Relaxed structures from a DFT study of these cases:
- a parallel bilayer of GaSe in AbbA BccB stacking; sites lettered from the bottom, anions in capitals
- a parallel bilayer of GaSe midway between AbbA BccB and AbbA CaaC stacking; sites lettered from the bottom, anions in capitals
- a parallel bilayer of GaSe in AbbA AbbA stacking; sites lettered from the bottom, anions in capitals
- a parallel bilayer of GaSe sliding from AbbA BccB to AbbA CaaC stacking; sites lettered from the bottom, anions in capitals
- a parallel bilayer of GaSe with its upper layer shifted 1/6 of the cell's long diagonal from AbbA AbbA stacking; sites lettered from the bottom, anions in capitals
- a parallel bilayer of GaSe with its upper layer shifted 5/12 of the cell's long diagonal from AbbA AbbA stacking; sites lettered from the bottom, anions in capitals

They can include metastable forms, forms that only their symmetry keeps from distorting, and reference structures, such as a clean host or a free molecule. Many lattices were held, and may come from another functional.

A free-standing sheet (4 Ga and 4 Se atoms), relaxed in r2SCAN+rVV10:
8
Lattice="3.2484 -1.8754 0 3.2484 1.8754 0 0 0 27" pbc="T T F"
Se 0 0 6.759
Ga 2.166 0 7.922
Ga 2.166 0 10.354
Se 0 0 11.518
Se 0 0 15.482
Ga 2.166 0 16.646
Ga 2.166 0 19.078
Se 0 0 20.241

A free-standing sheet (4 Ga and 4 Se atoms), relaxed in r2SCAN+rVV10 with the layers' lateral shift held:
8
Lattice="3.2484 -1.8754 0 3.2484 1.8754 0 0 0 27" pbc="T T F"
Se 0.009 0 6.899
Ga 2.175 0 8.062
Ga 2.159 0 10.494
Se 6.486 0 11.658
Se 1.093 0 15.342
Ga 3.253 0 16.505
Ga 3.241 0 18.938
Se 1.075 0 20.101

A free-standing sheet (4 Ga and 4 Se atoms), relaxed in r2SCAN+rVV10 with the layers' lateral shift held:
8
Lattice="3.2484 -1.8754 0 3.2484 1.8754 0 0 0 27" pbc="T T F"
Se 6.492 0 7.058
Ga 2.161 0 8.221
Ga 2.17 0 10.653
Se 0.005 0 11.816
Se 2.703 0 15.184
Ga 4.871 0 16.347
Ga 4.875 0 18.779
Se 2.71 0 19.942

A free-standing sheet (4 Ga and 4 Se atoms), relaxed in rev-vdW-DF2:
8
Lattice="3.2759 -1.8914 0 3.2759 1.8914 0 0 0 27" pbc="T T F"
Se 0 0 6.743
Ga 2.184 0 7.926
Ga 2.184 0 10.377
Se 0 0 11.563
Se 0 0 15.437
Ga 2.184 0 16.623
Ga 2.184 0 19.074
Se 0 0 20.257

A free-standing sheet (4 Ga and 4 Se atoms), relaxed in rev-vdW-DF2 with the layers' lateral shift held:
8
Lattice="3.2759 -1.8914 0 3.2759 1.8914 0 0 0 27" pbc="T T F"
Se 0.013 0 6.881
Ga 2.196 0 8.064
Ga 2.173 0 10.515
Se 6.537 0 11.7
Se 1.106 0 15.3
Ga 3.285 0 16.485
Ga 3.265 0 18.936
Se 1.081 0 20.119

A free-standing sheet (4 Ga and 4 Se atoms), relaxed in rev-vdW-DF2 with the layers' lateral shift held:
8
Lattice="3.2759 -1.8914 0 3.2759 1.8914 0 0 0 27" pbc="T T F"
Se 6.544 0 7.037
Ga 2.176 0 8.22
Ga 2.191 0 10.671
Se 0.008 0 11.856
Se 2.724 0 15.144
Ga 4.912 0 16.329
Ga 4.918 0 18.78
Se 2.734 0 19.963

A free-standing sheet (4 Ga and 4 Se atoms), relaxed in optB86b-vdW:
8
Lattice="3.2677 -1.8866 0 3.2677 1.8866 0 0 0 27" pbc="T T F"
Se 0 0 6.747
Ga 2.178 0 7.933
Ga 2.178 0 10.379
Se 0 0 11.567
Se 0 0 15.433
Ga 2.178 0 16.621
Ga 2.178 0 19.067
Se 0 0 20.253

A free-standing sheet (4 Ga and 4 Se atoms), relaxed in optB86b-vdW with the layers' lateral shift held:
8
Lattice="3.2677 -1.8866 0 3.2677 1.8866 0 0 0 27" pbc="T T F"
Se 0.014 0 6.883
Ga 2.192 0 8.068
Ga 2.167 0 10.515
Se 6.52 0 11.703
Se 1.104 0 15.297
Ga 3.277 0 16.485
Ga 3.256 0 18.932
Se 1.077 0 20.117

A free-standing sheet (4 Ga and 4 Se atoms), relaxed in optB86b-vdW:
8
Lattice="3.2677 -1.8866 0 3.2677 1.8866 0 0 0 27" pbc="T T F"
Se 0 0 7.077
Ga 2.178 0 8.262
Ga 2.178 0 10.708
Se 0 0 11.896
Se 2.178 0 15.105
Ga 4.357 0 16.291
Ga 4.357 0 18.738
Se 2.178 0 19.923

A free-standing sheet (4 Ga and 4 Se atoms), relaxed in optB86b-vdW with the layers' lateral shift held:
8
Lattice="3.2677 -1.8866 0 3.2677 1.8866 0 0 0 27" pbc="T T F"
Se 6.528 0 7.04
Ga 2.17 0 8.225
Ga 2.186 0 10.672
Se 0.008 0 11.859
Se 2.717 0 15.141
Ga 4.899 0 16.328
Ga 4.906 0 18.775
Se 2.727 0 19.96

A free-standing sheet (4 Ga and 4 Se atoms), relaxed in optB86b-vdW with the layers' lateral shift held:
8
Lattice="3.2677 -1.8866 0 3.2677 1.8866 0 0 0 27" pbc="T T F"
Se 6.534 0 7.015
Ga 2.176 0 8.201
Ga 2.182 0 10.647
Se 0.001 0 11.834
Se 3.269 0 15.166
Ga 5.449 0 16.353
Ga 5.444 0 18.799
Se 3.266 0 19.985

A free-standing sheet (4 Ga and 4 Se atoms), relaxed in LDA:
8
Lattice="3.2099 -1.8532 0 3.2099 1.8532 0 0 0 27" pbc="T T F"
Se 0 0 6.843
Ga 2.14 0 8.01
Ga 2.14 0 10.414
Se 0 0 11.584
Se 0 0 15.416
Ga 2.14 0 16.586
Ga 2.14 0 18.99
Se 0 0 20.157

A free-standing sheet (4 Ga and 4 Se atoms), relaxed in LDA with the layers' lateral shift held:
8
Lattice="3.2099 -1.8532 0 3.2099 1.8532 0 0 0 27" pbc="T T F"
Se 0.009 0 6.986
Ga 2.148 0 8.153
Ga 2.133 0 10.557
Se 6.41 0 11.726
Se 1.079 0 15.274
Ga 3.215 0 16.443
Ga 3.203 0 18.847
Se 1.063 0 20.014

A free-standing sheet (4 Ga and 4 Se atoms), relaxed in LDA with the layers' lateral shift held:
8
Lattice="3.2099 -1.8532 0 3.2099 1.8532 0 0 0 27" pbc="T T F"
Se 6.413 0 7.169
Ga 2.133 0 8.336
Ga 2.146 0 10.74
Se 0.007 0 11.91
Se 2.67 0 15.09
Ga 4.814 0 16.26
Ga 4.818 0 18.664
Se 2.678 0 19.831

A free-standing sheet (4 Ga and 4 Se atoms), relaxed in r2SCAN+rVV10 with the layers' lateral shift held:
8
Lattice="3.2484 -1.8754 0 3.2484 1.8754 0 0 0 27" pbc="T T F"
Se 3.248 1.864 6.979
Ga 2.164 -0.012 8.142
Ga 2.167 0.009 10.574
Se 3.249 -1.861 11.737
Se 3.249 0.455 15.263
Ga 5.415 0.46 16.426
Ga 5.413 0.481 18.858
Se 3.248 0.481 20.021
